Relaxed surfaces of HgSn13Se26 (R-3)

Miller indices refer to the conventional cell with roughly a = 13.9 Å, c = 19.4 Å. A slab's termination, or an adsorbate's site, needn't be the most stable one. Unless it was free, the lattice is the bulk crystal's, which may come from another functional.

A (13-44) slab (4 Hg, 104 Se and 52 Sn atoms), relaxed in r2SCAN+rVV10 with the first 80 atoms held:
160
Lattice="17.2374 0 0 -7.1318 22.5843 0 0 0 22.6799" pbc="T T F"
Se 17.177 0.106 9.89
Sn 14.569 0.968 9.915
Sn 0.796 2.717 9.907
Se 1.697 5.261 9.937
Sn 11.066 7.894 9.876
Se 3.323 10.43 9.925
Se 6.779 12.214 9.945
Se 4.993 15.649 9.942
Se -3.696 15.758 9.927
Se -0.223 17.511 9.919
Sn -2.834 18.367 9.937
Sn 0.641 20.121 9.931
Se 8.631 0.065 9.99
Se 3.356 1.778 10.007
Se 12.003 1.777 9.959
Se 6.847 3.496 9.99
Se 15.443 3.543 9.954
Sn 4.257 4.322 10.037
Se 10.287 5.261 9.985
Sn 7.722 6.071 10.029
Se 13.66 6.974 9.954
Se -0.108 8.709 9.96
Se 8.457 8.697 9.953
Sn -2.72 9.502 10.013
Se 11.949 10.477 9.953
Sn 0.755 11.257 10.007
Se -1.856 12.113 10.026
Sn 4.229 13.005 9.99
Se 1.617 13.865 10.017
Se 10.165 13.974 10.002
Hg -1.039 14.812 9.972
Sn 7.579 14.812 9.972
Sn 10.929 16.618 9.954
Se 8.38 17.409 9.999
Se 3.21 19.146 9.991
Se -5.402 19.193 10.02
Se -1.971 20.914 9.984
Se 6.701 20.926 9.991
Se 5.113 6.933 10.054
Sn 4.093 21.729 10.068
Se 11.085 7.879 12.626
Sn 11.941 10.49 12.643
Sn 4.974 15.667 12.612
Hg 0 0 12.708
Sn 8.619 0 12.708
Se 6.033 0.838 12.678
Se 14.581 0.946 12.663
Sn 11.969 1.807 12.69
Se 9.419 2.598 12.735
Se 0.817 2.699 12.654
Sn 15.443 3.555 12.673
Se 4.249 4.334 12.727
Sn 1.681 5.31 12.667
Se -0.932 6.103 12.719
Se 7.741 6.114 12.727
Se 2.538 7.838 12.726
Sn 8.476 8.741 12.651
Se -2.736 9.551 12.743
Se 5.911 9.55 12.695
Se 0.755 11.269 12.726
Se 9.35 11.315 12.69
Se 4.195 13.034 12.721
Se 12.842 13.033 12.673
Se 7.567 14.747 12.69
Se 2.365 16.47 12.689
Se 11.037 16.482 12.696
Sn 8.425 17.274 12.748
Se -2.77 18.203 12.66
Se 5.857 18.25 12.689
Sn -5.337 19.029 12.742
Se 0.686 19.986 12.681
Sn -1.863 20.777 12.726
Se 4.073 21.746 12.738
Se 12.875 4.382 12.755
Sn 5.132 6.917 12.804
Sn -1.835 12.094 12.773
Sn 1.629 13.843 12.765
Se -0.979 14.706 12.79
Se 9.289 19.885 12.761
Se -4.475 21.638 12.753
Se 2.355 8.199 6.572
Se 12.628 13.43 6.621
Se 2.224 16.881 6.638
Se 9.069 20.325 6.608
Se 9.278 2.867 6.702
Se 12.759 4.606 6.724
Se -1.069 6.327 6.744
Se 5.747 9.84 6.651
Se 9.286 11.594 6.749
Se 5.688 18.567 6.706
Se -4.715 21.983 6.683
Se 5.882 1.131 6.769
Se -1.165 15.09 6.877
Se 14.534 0.963 7.227
Se 0.818 2.717 7.211
Hg 4.93 7.2 7.172
Se 11.099 7.862 7.197
Se -2.753 9.586 7.241
Se 4.119 13.11 7.234
Se 7.593 14.854 7.249
Se 10.942 16.621 7.235
Se -2.826 18.356 7.18
Se 0.622 20.114 7.213
Sn 17.191 0.057 7.255
Se 4.24 4.397 7.259
Sn 10.314 5.176 7.349
Se 7.666 6.136 7.265
Sn 13.72 6.945 7.338
Sn -0.176 8.716 7.325
Sn 3.292 10.541 7.313
Se 0.707 11.407 7.29
Sn 6.803 12.226 7.3
Sn -3.696 15.75 7.3
Sn -0.195 17.509 7.296
Se 4.047 21.792 7.322
Sn 3.404 1.681 7.366
Sn 6.85 3.465 7.366
Sn 10.188 13.94 7.379
Sn 3.252 19.172 7.369
Sn 6.649 20.891 7.366
Sn 6.01 0.872 15.301
Sn 2.478 7.867 15.342
Sn 5.884 9.635 15.331
Sn 9.348 11.346 15.314
Sn 12.794 13.13 15.314
Sn 2.417 16.505 15.314
Sn 5.814 18.224 15.311
Se 12.079 1.701 15.445
Sn 9.395 2.585 15.38
Se 15.491 3.404 15.39
Sn 12.906 4.27 15.367
Se 1.714 5.226 15.439
Sn -0.864 6.095 15.355
Se 8.532 8.675 15.415
Se 11.958 10.415 15.421
Sn -0.993 14.755 15.424
Se 5.02 15.604 15.358
Sn 9.261 19.886 15.384
Se -1.876 20.775 15.445
Sn -4.475 21.646 15.38
Se 1.474 22.542 15.431
Se 5.099 6.949 15.483
Hg 11.268 7.611 15.508
Se -1.858 12.094 15.469
Se 1.664 13.848 15.453
Se 8.444 17.282 15.467
Se -5.345 19.04 15.5
Se -7.006 22.306 15.803
Se 6.912 3.218 15.931
Se 0.03 8.485 15.936
Se 10.316 13.68 15.91
Se 10.451 4.972 16.029
Se 3.439 10.205 15.956
Se 6.92 11.945 15.978
Se -3.457 15.413 15.997
Se 3.378 18.829 15.974
Se 6.842 20.515 16.042
Se 3.57 1.382 16.059
Se 13.842 6.612 16.108
Se -0.003 17.071 16.071

A (10-11) slab (2 Hg, 52 Se and 26 Sn atoms), relaxed in r2SCAN+rVV10 with the first 45 atoms held:
80
Lattice="10.2477 0 0 -0.8742 10.2103 0 0 0 34.4083" pbc="T T F"
Sn 4.002 9.276 11.65
Se 2.692 4.743 11.836
Se 9.266 5.998 12.194
Sn 7.798 1.511 12.45
Se 5.54 7.18 12.556
Se 1.874 8.353 12.973
Sn 0.473 3.946 13.258
Se 8.458 9.637 13.314
Se 5.647 0.592 13.779
Sn 3.375 6.309 13.951
Se 1.978 1.816 14.123
Se 8.54 2.981 14.588
Sn 6.278 8.672 14.644
Se 4.877 4.265 14.929
Se 1.211 5.438 15.346
Sn 10.075 0.897 15.452
Se 7.733 6.62 15.708
Se 4.059 7.875 16.066
Sn 2.749 3.342 16.252
Se 0.396 9.044 16.479
Se 6.989 10.208 16.812
Sn 5.482 5.861 17.09
Se 4.181 1.276 17.319
Se 0.537 2.439 17.613
Sn 8.465 8.119 17.818
Se 6.952 3.766 18.097
Se 3.313 4.901 18.443
Sn 2.006 0.346 18.616
Se -0.381 6.056 18.848
Hg 8.499 1.605 19.04
Se 6.258 7.364 19.233
Sn 4.745 2.865 19.465
Se 2.563 8.52 19.637
Se 9.172 9.655 19.984
Sn 7.659 5.301 20.263
Se 6.214 0.771 20.468
Se 2.57 1.934 20.762
Sn 0.395 7.56 20.991
Se 9.135 3.213 21.269
Se 5.48 4.376 21.602
Sn 3.127 10.079 21.829
Se 1.818 5.546 22.015
Se 8.392 6.801 22.373
Sn 6.924 2.314 22.629
Se 4.666 7.983 22.735
Se 0.347 9.937 6.646
Se 4.605 1.049 7.265
Hg 9.795 1.28 7.702
Se 7.937 2.905 7.862
Sn 9.024 7.557 7.868
Se 5.187 4.635 8.215
Se 0.413 5.44 8.654
Sn 1.97 9.997 8.696
Se 6.6 6.133 9.331
Sn 5.624 2.19 9.353
Se 3.292 7.835 9.401
Se -0.315 8.913 10.035
Sn 8.567 4.412 10.069
Se 7.022 0.025 10.269
Se 3.391 1.257 10.788
Sn 1.182 6.811 10.83
Se 10.03 2.414 11.073
Se 6.417 3.553 11.573
Se 1.017 9.118 23.172
Se 8.428 0.144 23.399
Sn -0.373 4.808 23.405
Se 4.818 1.337 23.964
Sn 2.571 7.087 24.147
Se 1.3 2.62 24.266
Se 7.768 3.728 24.83
Sn 5.449 9.369 24.972
Se 4.017 4.991 25.056
Sn 9.363 1.699 25.189
Se 0.39 6.188 25.537
Se 6.957 7.473 25.843
Se 3.226 8.545 26.284
Sn 1.931 4.114 26.48
Se 6.667 0.897 27.006
Sn 4.91 6.531 27.184
Se 8.941 0.723 27.473

A (4-1-32) slab (4 Hg, 104 Se and 52 Sn atoms), relaxed in r2SCAN+rVV10:
160
Lattice="10.2477 0 0 6.7508 33.0405 0 0 0 26.9786" pbc="T T F"
Se 9.032 4.306 7.035
Se 1.625 6.886 7.044
Se 4.44 9.576 7.03
Se 7.08 12.327 7
Se 10.239 14.596 7.042
Se 13.082 17.286 7.005
Se 6.136 1.682 7.057
Se 8.53 22.286 7.08
Se 11.461 24.773 7.107
Se 14.384 27.296 7.106
Se 6.885 29.994 7.103
Se 9.903 32.334 7.089
Se 6.274 19.096 7.194
Hg 7.717 17.427 8.482
Sn 7.317 3.27 8.696
Sn 10.2 5.869 8.732
Sn 2.812 8.504 8.71
Sn 8.483 13.604 8.746
Sn 11.46 16.14 8.739
Sn 4.38 0.81 8.77
Sn 5.505 11.209 8.761
Sn 4.071 18.574 8.829
Sn 9.81 23.798 8.843
Sn 12.71 26.311 8.808
Sn 15.574 28.855 8.832
Sn 8.216 31.388 8.838
Sn 7.062 21.207 8.855
Se 4.654 20.915 9.996
Se 9.014 15.958 10.145
Se 4.957 3.095 10.234
Se 2.105 0.54 10.35
Se 7.882 5.564 10.259
Se 10.748 8.138 10.28
Se 6.924 9.589 10.305
Se 3.253 10.787 10.304
Se 9.79 11.957 10.273
Se 12.87 14.606 10.281
Se 12 18.347 10.324
Se 14.119 24.665 10.314
Se 6.801 27.227 10.291
Se 9.66 29.741 10.314
Se 8.67 1.766 10.382
Se 1.325 4.319 10.355
Se 4.185 6.953 10.351
Se 6.194 13.378 10.366
Se 5.397 17.011 10.441
Se 11.203 22.17 10.366
Se 7.544 23.431 10.407
Se 10.453 25.991 10.39
Se 13.34 28.494 10.387
Se 12.555 32.315 10.362
Se 8.428 19.664 10.455
Se 16.237 31.018 10.47
Sn 6.339 1.538 11.901
Sn 9.339 3.907 11.897
Sn 1.991 6.487 11.9
Hg 8.495 7.763 11.918
Sn 4.702 9.169 11.902
Sn 7.61 11.732 11.921
Sn 11.923 24.321 11.925
Sn 14.848 26.758 11.875
Sn 7.489 29.324 11.899
Sn 10.372 31.907 11.885
Sn 10.539 14.138 11.951
Sn 13.337 16.682 11.968
Sn 6.122 19.22 11.956
Sn 9.029 21.866 12.015
Se 2.541 8.657 13.427
Se 3.895 18.821 13.438
Se 13.352 22.557 13.387
Se 6.125 25.154 13.445
Se 4.185 1.026 13.481
Se 0.493 2.251 13.526
Se 7.132 3.633 13.452
Se 3.44 4.857 13.497
Se 10.052 6.017 13.482
Se 6.177 7.478 13.489
Se 9.085 10.051 13.501
Se 5.427 11.238 13.471
Se 11.987 12.501 13.517
Se 8.25 13.769 13.533
Se 4.622 14.989 13.457
Se 7.601 17.542 13.52
Se 10.481 20.103 13.54
Se 6.774 21.382 13.459
Se 9.754 23.935 13.521
Se 12.636 26.423 13.462
Se 8.949 27.686 13.508
Se 15.538 28.873 13.478
Se 8.199 31.446 13.489
Se 14.571 32.907 13.497
Se 11.271 16.367 13.591
Se 11.835 30.267 13.552
Sn 5.346 17.058 14.964
Sn 8.254 19.704 15.023
Sn 11.286 22.242 15.011
Sn 14.084 24.786 15.028
Sn 8.533 1.977 15.082
Sn 1.286 4.346 15.077
Sn 4.003 7.017 15.094
Sn 6.887 9.6 15.08
Sn 9.775 12.166 15.104
Sn 12.701 14.603 15.053
Sn 6.766 27.192 15.057
Sn 9.674 29.755 15.076
Hg 16.128 31.161 15.06
Sn 12.384 32.437 15.079
Se 8.386 7.906 16.509
Se 5.948 19.26 16.524
Se 8.979 21.913 16.538
Se 6.3 1.564 16.624
Se 9.203 4.118 16.597
Se 5.52 5.343 16.629
Se 1.821 6.609 16.616
Se 11.283 10.43 16.591
Se 3.923 12.933 16.589
Se 6.832 15.493 16.572
Se 13.421 16.754 16.613
Se 8.182 25.546 16.613
Se 10.19 31.971 16.628
Se 9.99 0.32 16.72
Se 2.668 2.789 16.745
Se 4.716 9.183 16.665
Se 7.575 11.697 16.687
Se 10.504 14.259 16.665
Se 12.624 20.577 16.655
Se 11.754 24.318 16.698
Se 14.833 26.967 16.705
Se 11.123 28.137 16.675
Se 7.451 29.335 16.673
Se 13.875 30.786 16.698
Se 5.361 22.965 16.834
Se 9.722 18.009 16.983
Sn 6.16 7.536 18.141
Sn 9.049 10.069 18.146
Sn 4.566 15.126 18.135
Sn 7.314 17.717 18.124
Sn 10.305 20.35 18.149
Sn 7.673 0.015 18.247
Sn 3.245 5.074 18.208
Sn 11.913 12.613 18.171
Sn 13.164 22.784 18.24
Sn 5.893 25.319 18.233
Sn 8.871 27.715 18.218
Sn 10.556 2.614 18.283
Sn 11.564 30.42 18.268
Hg 6.658 21.497 18.496
Se 8.101 19.828 19.784
Se 8.841 1.577 19.944
Se 1.489 4.201 19.922
Se 4.473 6.59 19.89
Se 7.491 8.93 19.875
Se 10.239 11.628 19.872
Se 2.915 14.151 19.872
Se 5.846 16.638 19.899
Se 14.384 24.328 19.936
Se 9.936 29.348 19.948
Se 12.751 32.038 19.934
Se 11.541 21.638 19.974
Se 7.295 26.597 19.979

A (3-1-24) slab (4 Hg, 104 Se and 52 Sn atoms), relaxed in r2SCAN+rVV10 with the first 92 atoms held:
160
Lattice="10.2477 0 0 1.7485 31.5173 0 0 0 30.7461" pbc="T T F"
Se 0.381 5.847 11.636
Sn 8.373 13.667 11.661
Se 6.349 21.615 11.681
Se 8.43 9.042 11.925
Se 4.133 24.701 11.857
Sn 6.377 16.898 11.994
Se 1.95 27.911 12.106
Se 6.245 12.157 12.227
Sn 4.198 20.1 12.243
Sn 1.922 23.16 12.391
Se 10.122 31.104 12.407
Se 4.17 15.35 12.528
Sn 9.99 26.363 12.64
Se 6.189 2.701 12.709
Se 1.987 18.56 12.777
Se 3.99 5.896 12.998
Se 10.019 21.645 12.953
Sn 7.995 29.594 12.973
Sn 3.97 1.127 13.129
Se 1.856 9.078 13.23
Se 7.815 24.875 13.221
Sn 1.782 4.338 13.38
Se 9.911 12.27 13.467
Se 5.782 28.051 13.511
Sn 9.853 7.551 13.623
Se 7.808 15.404 13.714
Se 3.538 31.116 13.735
Se 9.852 2.812 13.944
Sn 7.747 10.703 13.966
Se 5.641 18.594 13.987
Hg 3.497 26.462 13.966
Se 7.685 6.002 14.218
Se 3.456 21.807 14.196
Sn 5.64 13.855 14.309
Se 11.46 24.873 14.42
Se 5.582 9.136 14.465
Sn 3.463 17.068 14.552
Se 3.389 12.328 14.702
Se 9.426 28.048 14.71
Sn 1.276 20.28 14.802
Se 1.255 15.51 14.933
Sn 9.247 23.33 14.958
Se 7.223 31.279 14.979
Se 3.259 2.847 15.154
Se 9.304 18.705 15.223
Sn 7.251 26.561 15.291
Se 1.075 6.057 15.403
Se 7.119 21.82 15.525
Sn 5.072 29.763 15.54
Sn 1.047 1.306 15.688
Se 9.248 9.249 15.704
Se 5.044 25.013 15.826
Sn 9.116 4.509 15.938
Se 7.063 12.365 16.006
Se 2.861 28.223 16.075
Sn 7.12 7.739 16.271
Se 4.864 15.559 16.296
Se 10.893 31.308 16.25
Sn 4.844 10.79 16.427
Se 6.941 3.021 16.518
Se 2.73 18.741 16.527
Sn 2.657 14.002 16.677
Se 4.908 6.197 16.809
Se 10.786 21.933 16.764
Sn 10.727 17.215 16.92
Se 2.664 9.262 17.032
Se 8.683 25.068 17.011
Se 10.726 12.475 17.242
Hg 2.623 4.608 17.263
Sn 8.621 20.366 17.263
Se 6.516 28.257 17.285
Se 8.559 15.665 17.515
Se 4.33 31.47 17.494
Sn 6.514 23.518 17.606
Se 0.338 3.018 17.718
Se 6.456 18.8 17.762
Sn 4.337 26.731 17.849
Se 8.552 6.194 18.008
Se 4.264 21.992 17.999
Sn 2.15 29.943 18.1
Se 2.13 25.173 18.231
Sn 8.373 1.476 18.256
Se 6.349 9.424 18.276
Se 4.133 12.51 18.452
Se 10.178 28.368 18.52
Sn 6.377 4.707 18.589
Se 1.95 15.72 18.701
Sn 4.198 7.909 18.838
Se 7.993 31.483 18.822
Sn 1.922 10.97 18.986
Se 10.122 18.913 19.002
Se 4.17 3.159 19.123
Se 10.362 15.249 7.528
Se 2.686 12.308 7.591
Se 8.149 18.456 7.774
Se 6.117 21.636 8.011
Se 3.884 24.819 8.239
Se 1.721 27.997 8.482
Se 9.781 31.215 8.751
Se 5.985 2.893 9.087
Sn 0.992 13.546 9.235
Se 3.485 5.727 9.275
Sn 3.128 10.618 9.426
Sn 9.152 16.678 9.376
Se 1.117 8.957 9.471
Hg 1.441 18.344 9.474
Sn 6.917 19.775 9.635
Se 9.181 11.968 9.679
Sn 4.756 22.906 9.783
Se 6.979 15.203 9.924
Sn 2.538 26.103 10.038
Se 4.807 18.335 10.222
Sn 10.604 29.321 10.269
Se 2.633 21.452 10.401
Se 4.791 9.1 10.49
Sn 6.763 0.981 10.632
Se 10.677 24.635 10.631
Sn 4.587 4.091 10.919
Se 8.523 27.824 10.904
Sn 2.711 7.393 11.129
Se 6.426 30.965 11.148
Se 2.438 12.309 11.248
Se 10.583 15.281 11.221
Se 2.472 2.586 11.41
Se 8.5 18.459 11.437
Sn 10.618 10.552 11.561
Sn 9.986 14.15 19.206
Se 7.963 22.03 19.337
Se 2.011 6.335 19.425
Sn 7.99 17.504 19.511
Se 10.061 9.406 19.593
Se 7.827 12.565 19.625
Se 5.779 25.247 19.621
Sn 5.799 20.582 19.807
Se 3.634 28.4 19.862
Se 9.951 0.09 20.085
Sn 3.654 23.74 20.056
Se 7.855 3.234 20.323
Sn 1.496 26.903 20.294
Hg 3.738 14.398 20.38
Se 5.725 6.435 20.592
Sn 9.631 30.055 20.599
Se 3.533 9.649 20.809
Sn 5.793 1.706 20.948
Se 1.29 12.748 21.017
Sn 3.666 4.915 21.213
Se 9.176 15.777 21.302
Se 6.598 18.623 21.361
Sn 1.542 8.065 21.52
Sn 9.584 11.059 21.64
Se 4.487 21.838 21.64
Sn 7.333 13.944 21.714
Se 2.235 24.949 21.847
Se 10.428 28.144 22.151
Se 5.194 15.065 22.331
Se 8.361 31.322 22.473
Se 4.46 3.008 22.757
Se 2.433 6.2 23.08
Se 10.482 9.336 23.324
Se 8.122 12.25 23.418

A (10-14) slab (3 Hg, 78 Se and 39 Sn atoms), relaxed in r2SCAN+rVV10 with the first 70 atoms held:
120
Lattice="13.8605 0 0 0 17.2374 0 0 0 30.7352" pbc="T T F"
Se 9.657 5.402 11.618
Se 9.606 14.028 11.598
Sn 2.609 1.119 11.701
Se 13.315 4.475 11.871
Se 13.37 13.164 11.965
Sn 6.387 0.244 12.052
Se 3.163 3.727 12.287
Se 3.176 12.292 12.292
Sn 10.157 16.596 12.405
Hg 0 7.132 12.645
Se 6.93 11.429 12.616
Sn 0 15.75 12.645
Se 6.93 2.834 12.674
Sn 3.703 14.905 12.886
Se 10.685 1.971 12.998
Se 10.698 10.536 13.003
Sn 7.474 14.02 13.239
Se 0.49 1.099 13.325
Se 0.545 9.788 13.42
Sn 11.251 13.145 13.59
Se 4.255 0.236 13.693
Se 4.204 8.862 13.673
Se 8.009 7.99 14.013
Se 7.971 16.58 14.041
Sn 1.094 12.4 14.083
Sn 4.776 11.429 14.275
Se 11.755 15.738 14.364
Se 11.701 7.192 14.458
Sn 8.541 10.555 14.624
Se 1.615 14.95 14.68
Se 1.614 6.315 14.809
Se 5.316 14.041 14.939
Se 5.315 5.406 15.068
Sn 12.25 9.801 15.124
Se 9.09 13.164 15.29
Se 9.036 4.617 15.384
Sn 2.154 8.927 15.473
Se 12.819 3.776 15.707
Sn 5.836 7.956 15.665
Se 12.781 12.366 15.735
Se 2.675 2.883 16.055
Se 2.727 11.494 16.075
Sn 9.539 7.211 16.158
Se 6.385 10.568 16.328
Se 6.44 2.019 16.423
Sn 13.317 6.336 16.509
Se 10.106 1.147 16.75
Se 10.093 9.82 16.745
Sn 3.227 5.451 16.862
Se 0 0.284 17.074
Sn 6.93 4.605 17.103
Se 0 8.926 17.132
Hg 6.93 13.224 17.103
Sn 10.634 3.76 17.343
Se 3.754 8.064 17.456
Se 3.768 16.628 17.461
Sn 0.543 2.875 17.696
Se 7.421 7.191 17.783
Se 7.476 15.88 17.877
Sn 4.321 2 18.047
Se 11.134 14.954 18.13
Se 11.185 6.328 18.15
Sn 8.025 1.255 18.541
Se 1.041 5.435 18.499
Se 1.079 14.082 18.47
Sn 11.706 0.284 18.733
Se 4.824 4.593 18.822
Se 4.771 13.285 18.916
Se 8.546 3.805 19.137
Sn 1.611 16.647 19.082
Hg 6.855 0.385 7.332
Se 2.717 8.506 7.718
Se 6.54 7.536 7.893
Se 10.084 6.372 7.983
Se 0.072 5.292 8.166
Se 3.747 4.428 8.523
Se 7.433 3.532 8.911
Sn 4.392 6.913 9.124
Sn 0.821 7.598 9.092
Se 11.173 2.793 9.227
Sn 8.001 6.024 9.458
Se 1.075 1.856 9.567
Sn 11.665 5.422 9.806
Se 4.74 1.078 10.004
Sn 1.618 4.359 10.225
Se 12.522 8.111 10.311
Se 8.554 0.207 10.364
Se 12.234 16.543 10.622
Sn 5.339 3.62 10.654
Se 2.102 15.776 10.934
Sn 9.088 2.781 10.986
Se 2.364 6.945 11.053
Sn 12.738 1.853 11.219
Se 5.948 6.204 11.271
Se 5.888 14.92 11.251
Se 8.573 12.32 19.277
Se 12.246 2.878 19.373
Se 12.186 11.571 19.517
Se 1.953 10.865 19.588
Sn 5.333 15.865 19.577
Se 2.157 2.005 19.72
Sn 9.054 14.993 19.92
Sn 12.789 14.15 20.11
Se 5.844 1.209 20.169
Se 5.743 9.656 20.395
Se 9.638 0.321 20.525
Sn 2.628 13.392 20.57
Se 13.344 16.694 20.775
Sn 6.46 12.221 21.001
Se 3.177 15.931 21.213
Sn 3.538 10.11 21.47
Sn 0.007 10.804 21.515
Sn 10.227 11.72 21.486
Se 6.915 14.926 21.557
Se 10.76 14.254 21.921
Se 0.525 13.282 22.24
Se 4.212 12.372 22.59
Se 1.634 9.135 22.817
Se 11.768 10.18 22.882
Se 8.094 11.463 22.897

A (12-32) slab (3 Hg, 78 Se and 39 Sn atoms), relaxed in r2SCAN+rVV10 with the first 44 atoms held:
120
Lattice="15.0979 0 0 1.1868 17.1965 0 0 0 26.6225" pbc="T T F"
Sn 13.837 9.574 11.16
Se 13.326 15.666 11.242
Se 12.692 7.079 11.278
Sn 12.353 13.16 11.473
Se 10.631 2.038 11.586
Se 11.337 10.613 11.647
Sn 10.874 16.744 11.774
Se 9.148 5.535 11.962
Se 9.855 14.196 11.957
Sn 8.142 3.012 12.085
Hg 8.736 11.611 12.085
Se 7.137 0.49 12.207
Se 7.616 9.025 12.212
Sn 6.597 6.477 12.395
Se 6.134 12.609 12.522
Se 5.654 3.987 12.583
Sn 5.118 10.061 12.696
Se 4.146 7.555 12.927
Se 4.78 16.143 12.891
Sn 3.635 13.648 13.009
Se 2.087 2.55 13.214
Se 2.687 11.094 13.204
Sn 1.134 0.001 13.436
Se 0.568 6.007 13.435
Se 1.225 14.673 13.526
Sn 14.645 3.463 13.616
Se 13.683 0.958 13.807
Sn 13.166 7.038 13.926
Se 14.282 9.527 13.854
Se 12.187 4.509 14.122
Se 12.834 13.127 14.149
Sn 11.854 10.598 14.345
Se 10.739 8.109 14.418
Se 11.338 16.678 14.465
Se 8.698 2.962 14.745
Sn 10.375 14.173 14.655
Sn 7.602 0.438 14.836
Se 9.354 11.629 14.836
Se 7.236 6.541 15.067
Se 7.835 15.085 15.057
Sn 6.288 3.988 15.262
Se 5.777 10.081 15.344
Se 5.143 1.493 15.38
Sn 4.804 7.574 15.575
Se 4.679 4.308 7.117
Sn 3.811 1.731 7.34
Se 3.087 7.69 7.279
Se 14.695 14.389 7.344
Se 1.548 11.138 7.557
Se 3.245 16.209 7.567
Se 12.438 0.704 7.835
Se 1.316 2.805 7.825
Hg 14.899 0.032 7.905
Sn 2.527 5.283 7.999
Se 14.943 6.225 8.113
Se 10.759 4.401 8.2
Sn 0.939 8.728 8.246
Se 13.379 9.66 8.433
Se 9.232 7.926 8.521
Sn 14.421 12.092 8.466
Sn 12.791 15.556 8.677
Se 11.68 13.126 8.894
Se 10.365 16.834 8.859
Sn 10.083 2.099 9.048
Se 7.923 11.486 9.115
Se 6.449 15 9.296
Se 7.57 3.039 9.422
Sn 8.652 5.553 9.371
Sn 7.136 9.025 9.627
Se 6.067 6.513 9.732
Sn 5.673 12.641 9.943
Se 4.622 10.095 9.975
Se 4.088 1.447 10.091
Sn 4.188 16.137 10.065
Se 3.145 13.601 10.358
Sn 1.678 2.532 10.526
Se 2.659 5.088 10.597
Se 0.585 0.027 10.796
Sn 15.164 6.018 10.762
Se 1.207 8.595 10.846
Se 14.224 3.476 10.932
Se 14.833 12.205 11.051
Se 3.73 5.02 15.646
Se 4.332 13.623 15.651
Sn 3.338 11.157 15.851
Se 2.26 8.586 15.968
Sn 1.878 14.646 16.114
Se 2.706 17.184 16.107
Se 15.884 12.103 16.307
Se 15.066 3.442 16.429
Hg 1.088 5.972 16.396
Sn 13.953 0.911 16.646
Se 14.394 15.478 16.635
Sn 12.486 4.434 16.703
Se 13.645 7.003 16.668
Sn 11.059 8.039 17.038
Se 12.317 10.556 17.016
Se 11.615 2.044 17.083
Se 10.857 14.176 17.306
Sn 9.779 11.595 17.442
Se 8.155 0.444 17.533
Sn 8.276 15.117 17.647
Se 10.417 5.599 17.726
Sn 5.622 1.408 17.947
Se 6.742 3.968 17.931
Se 9.019 9.185 18.109
Sn 4.209 4.924 18.229
Se 5.239 7.48 18.272
Se 3.858 11.015 18.539
Se 7.697 12.734 18.505
Sn 2.723 8.551 18.552
Se 6.182 16.216 18.732
Se 2.577 14.448 18.763
Sn 1.321 12.007 18.863
Se 3.544 2.572 19.041
Sn 15.286 15.415 19.085
Se 1.981 6.077 19.156
Se 14.372 0.659 19.377
Se 0.666 9.644 19.701
Se 14.445 13.265 20.126
